Relaxed structures from a DFT study of Pb on Ta's site in Ta2O5 (C2/c)

They can include metastable forms and reference structures, such as a clean host or a free molecule. Learned potentials proposed many of the starting structures, and made any amorphous part.

A periodic cell (O50PbTa19, charge -1), relaxed in DD-RSH-CAM:
70
Lattice="6.4114 -7.3006 0.0282 -7.7548 -2.4335 5.341 -5.068 -7.3006 -5.3974" pbc="T T T"
Ta -0.775 -13.407 -4.131
O -5.532 -6.881 -4.058
Ta -3.621 -10.972 -3.948
Pb -3.615 -6.108 -3.926
O -1.802 -14.935 -3.354
O -1.78 -10.067 -3.377
O 2.063 -11.8 -2.779
O -4.261 -9.467 -2.817
O -0.784 -12.415 -2.58
O -7.201 -9.977 -2.616
O -0.819 -7.541 -2.601
O -3.274 -11.82 -2.039
O 3.139 -9.382 -1.991
O -3.289 -6.97 -1.944
Ta -1.458 -10.961 -1.463
Ta -7.86 -8.506 -1.469
O -6.091 -12.673 -1.401
Ta -1.441 -6.061 -1.428
Ta -4.332 -13.42 -1.255
O 0.315 -10.264 -1.311
Ta -4.292 -8.527 -1.256
O -6.075 -7.866 -1.344
O 0.344 -5.426 -1.326
Ta 2.1 -10.915 -1.221
Ta 2.131 -6.077 -1.242
O -2.438 -14.27 -0.674
O -8.844 -11.857 -0.731
O -2.453 -9.4 -0.679
O 3.949 -6.965 -0.669
O -2.455 -4.531 -0.679
O -4.995 -14.872 -0.33
O -4.927 -10.002 -0.115
O 1.481 -7.576 -0.122
O -4.934 -5.117 -0.122
O 1.474 -2.717 -0.11
O -7.866 -14.353 0.076
O -1.472 -11.896 0.104
O -7.866 -9.483 0.069
O -1.46 -7.046 0.108
O -1.472 -2.185 0.091
O -10.306 -10.173 0.568
O -3.964 -12.517 0.66
O -3.954 -7.638 0.669
O 2.432 -5.199 0.668
O -3.948 -2.751 0.677
Ta -8.535 -10.96 1.208
Ta -2.119 -8.536 1.235
Ta -8.521 -6.077 1.209
Ta -2.131 -3.656 1.246
O -6.737 -11.617 1.31
O -6.738 -6.738 1.311
O -0.344 -4.3 1.339
Ta -4.962 -10.975 1.43
O -0.336 -9.175 1.36
Ta -4.954 -6.092 1.417
Ta 1.446 -8.496 1.456
O -3.124 -10.06 2.004
O -9.465 -7.587 2.023
O -3.118 -5.2 1.995
O 0.813 -6.992 2.519
O -5.619 -9.483 2.552
O -5.597 -4.631 2.557
O -8.538 -5.086 2.745
O -2.138 -7.553 2.775
O -4.623 -6.981 3.337
O -4.625 -2.104 3.337
Ta -2.783 -10.937 3.933
Ta -2.778 -6.083 3.927
O -0.994 -10.292 4.034
Ta -5.627 -3.651 4.107

A periodic cell (O50PbTa19, charge -2, net moment 1 μB), relaxed in DD-RSH-CAM:
70
Lattice="6.4114 -7.3006 0.0282 -7.7548 -2.4335 5.341 -5.068 -7.3006 -5.3974" pbc="T T T"
Ta -0.82 -13.403 -4.134
O -5.67 -6.992 -4.08
Pb -3.698 -6.121 -3.98
Ta -3.622 -10.959 -3.948
O -1.761 -10.077 -3.389
O -1.835 -14.932 -3.331
O 2.024 -11.708 -2.784
O -4.242 -9.442 -2.824
O -0.77 -12.421 -2.564
O -7.195 -9.966 -2.613
O -0.824 -7.551 -2.603
O -3.258 -11.792 -2.059
O 3.15 -9.364 -1.979
O -3.268 -6.99 -1.816
Ta -1.449 -10.968 -1.461
Ta -7.857 -8.5 -1.465
O -6.094 -12.632 -1.42
Ta -1.474 -6.071 -1.431
Ta -4.341 -13.411 -1.27
O 0.308 -10.24 -1.28
O -6.071 -7.864 -1.332
O 0.334 -5.444 -1.308
Ta 2.098 -10.901 -1.212
Ta -4.283 -8.524 -1.241
Ta 2.113 -6.077 -1.249
O -8.816 -11.885 -0.764
O -2.445 -14.27 -0.663
O -2.446 -9.405 -0.665
O 3.93 -6.96 -0.682
O -2.459 -4.526 -0.666
O -5.046 -14.867 -0.468
O -4.913 -10.013 -0.108
O 1.485 -7.593 -0.134
O -4.927 -5.121 -0.124
O 1.472 -2.734 -0.13
O -7.856 -14.362 0.085
O -1.464 -11.894 0.105
O -7.844 -9.483 0.067
O -1.432 -7.044 0.139
O -1.472 -2.194 0.082
O -10.235 -10.254 0.51
O -3.965 -12.531 0.656
O -3.955 -7.656 0.7
O 2.401 -5.195 0.654
O -3.94 -2.739 0.709
Ta -8.532 -10.968 1.203
Ta -2.107 -8.533 1.229
Ta -8.525 -6.081 1.225
O -6.72 -11.625 1.293
O -6.732 -6.735 1.311
O -0.344 -4.282 1.346
Ta -2.138 -3.651 1.251
Ta -4.957 -10.981 1.44
O -0.332 -9.187 1.385
Ta -4.95 -6.095 1.418
Ta 1.442 -8.482 1.463
O -3.122 -10.056 2.011
O -3.102 -5.209 1.989
O -9.399 -7.548 2.085
O -5.633 -9.484 2.54
O 0.817 -6.946 2.474
O -5.577 -4.638 2.542
O -8.525 -5.051 2.74
O -2.134 -7.564 2.781
O -4.623 -6.989 3.336
O -4.624 -2.098 3.341
Ta -2.775 -10.921 3.94
Ta -2.759 -6.095 3.928
O -0.977 -10.292 4.047
Ta -5.61 -3.661 4.105

A periodic cell (O50PbTa19, charge -3), relaxed in DD-RSH-CAM:
70
Lattice="6.4114 -7.3006 0.0282 -7.7548 -2.4335 5.341 -5.068 -7.3006 -5.3974" pbc="T T T"
O -5.817 -7.097 -4.158
Ta -0.852 -13.39 -4.138
Pb -3.786 -6.141 -4.023
Ta -3.627 -10.941 -3.939
O -1.731 -10.078 -3.396
O -1.866 -14.918 -3.302
O 2 -11.589 -2.784
O -4.217 -9.407 -2.827
O -7.184 -9.947 -2.605
O -0.824 -7.548 -2.599
O -0.735 -12.424 -2.547
O -3.233 -11.755 -2.086
O 3.169 -9.326 -1.964
O -3.237 -7.002 -1.701
Ta -1.429 -10.967 -1.466
Ta -7.854 -8.486 -1.454
O -6.087 -12.564 -1.436
Ta -1.498 -6.069 -1.424
Ta -4.352 -13.406 -1.269
O -6.061 -7.85 -1.33
Ta 2.099 -6.057 -1.268
O 0.33 -5.448 -1.283
Ta 2.101 -10.87 -1.203
O 0.304 -10.202 -1.243
Ta -4.278 -8.522 -1.218
O -8.789 -11.899 -0.801
O -2.43 -9.402 -0.651
O 3.904 -6.936 -0.706
O -2.466 -4.513 -0.653
O -5.124 -14.841 -0.605
O -2.463 -14.27 -0.645
O -4.891 -10.017 -0.098
O 1.493 -7.595 -0.14
O -4.919 -5.112 -0.128
O 1.481 -2.733 -0.14
O -7.851 -14.35 0.095
O -1.46 -11.89 0.097
O -7.811 -9.472 0.071
O -1.469 -2.199 0.068
O -1.396 -7.03 0.178
O -10.157 -10.311 0.469
O 2.382 -5.184 0.642
O -3.963 -12.538 0.661
O -3.953 -7.663 0.724
O -3.925 -2.715 0.746
Ta -8.516 -10.966 1.208
Ta -2.083 -8.522 1.22
Ta -8.521 -6.066 1.248
O -6.695 -11.626 1.279
O -6.724 -6.72 1.312
Ta -2.144 -3.634 1.259
O -0.324 -9.192 1.417
Ta -4.942 -6.089 1.416
O -0.339 -4.253 1.352
Ta -4.946 -10.98 1.461
Ta 1.437 -8.446 1.475
O -3.114 -10.042 2.022
O -3.087 -5.207 1.982
O -9.329 -7.508 2.153
O 0.826 -6.89 2.435
O -5.65 -9.473 2.524
O -5.555 -4.627 2.525
O -8.512 -5.002 2.737
O -2.137 -7.565 2.785
O -4.627 -6.977 3.334
O -4.614 -2.083 3.356
Ta -2.712 -6.094 3.931
Ta -2.758 -10.877 3.959
O -7.364 -2.98 4.033
Ta -5.587 -3.664 4.107

A periodic cell (O50PbTa19, net moment 1 μB), relaxed in DD-RSH-CAM:
70
Lattice="6.4114 -7.3006 0.0282 -7.7548 -2.4335 5.341 -5.068 -7.3006 -5.3974" pbc="T T T"
Ta -0.781 -13.404 -4.124
O -5.534 -6.871 -4.053
Ta -3.612 -10.923 -3.992
Pb -3.619 -6.169 -3.832
O -1.778 -10.054 -3.375
O -1.802 -14.928 -3.348
O 2.066 -11.802 -2.791
O -4.254 -9.446 -2.822
O -0.804 -12.397 -2.579
O -7.211 -9.984 -2.598
O -0.825 -7.536 -2.596
O -3.282 -11.776 -2.057
O 3.148 -9.387 -1.988
O -3.28 -6.982 -1.886
Ta -1.403 -10.916 -1.459
Ta -7.852 -8.519 -1.483
Ta -1.411 -6.068 -1.403
Ta -4.23 -13.276 -1.339
O -6.051 -12.762 -1.337
O 0.346 -10.244 -1.291
O -6.081 -7.861 -1.341
O 0.356 -5.409 -1.322
Ta 2.131 -10.928 -1.221
Ta -4.302 -8.55 -1.232
Ta 2.136 -6.073 -1.242
O -2.563 -14.309 -0.673
O -8.845 -11.85 -0.73
O -2.449 -9.402 -0.675
O 3.948 -6.961 -0.66
O -2.446 -4.528 -0.67
O -5.022 -14.966 -0.387
O 1.461 -2.699 -0.151
O -4.932 -10.028 -0.118
O 1.481 -7.558 -0.112
O -4.925 -5.122 -0.13
O -7.852 -14.359 0.079
O -1.504 -11.928 0.062
O -7.867 -9.472 0.07
O -1.449 -7.044 0.129
O -1.468 -2.182 0.098
O -3.986 -12.542 0.649
O -10.314 -10.151 0.558
O -3.956 -7.65 0.682
O 2.438 -5.173 0.672
O -3.942 -2.747 0.679
Ta -8.528 -10.948 1.201
Ta -8.539 -6.081 1.219
Ta -2.121 -3.662 1.247
O -6.743 -11.615 1.32
Ta -2.121 -8.538 1.25
O -6.749 -6.733 1.294
Ta -4.969 -10.983 1.444
O -0.333 -9.176 1.36
Ta 1.443 -8.507 1.446
Ta -4.963 -6.096 1.411
O -0.33 -4.286 1.36
O -3.128 -10.069 2.003
O -9.486 -7.6 2.03
O -3.106 -5.2 1.996
O 0.824 -6.979 2.535
O -5.592 -4.622 2.538
O -5.617 -9.484 2.555
O -8.542 -5.093 2.744
O -2.14 -7.561 2.788
O -4.613 -6.97 3.343
O -4.636 -2.091 3.329
Ta -2.784 -10.931 3.939
Ta -2.786 -6.091 3.933
O -0.997 -10.288 4.017
Ta -5.631 -3.63 4.077
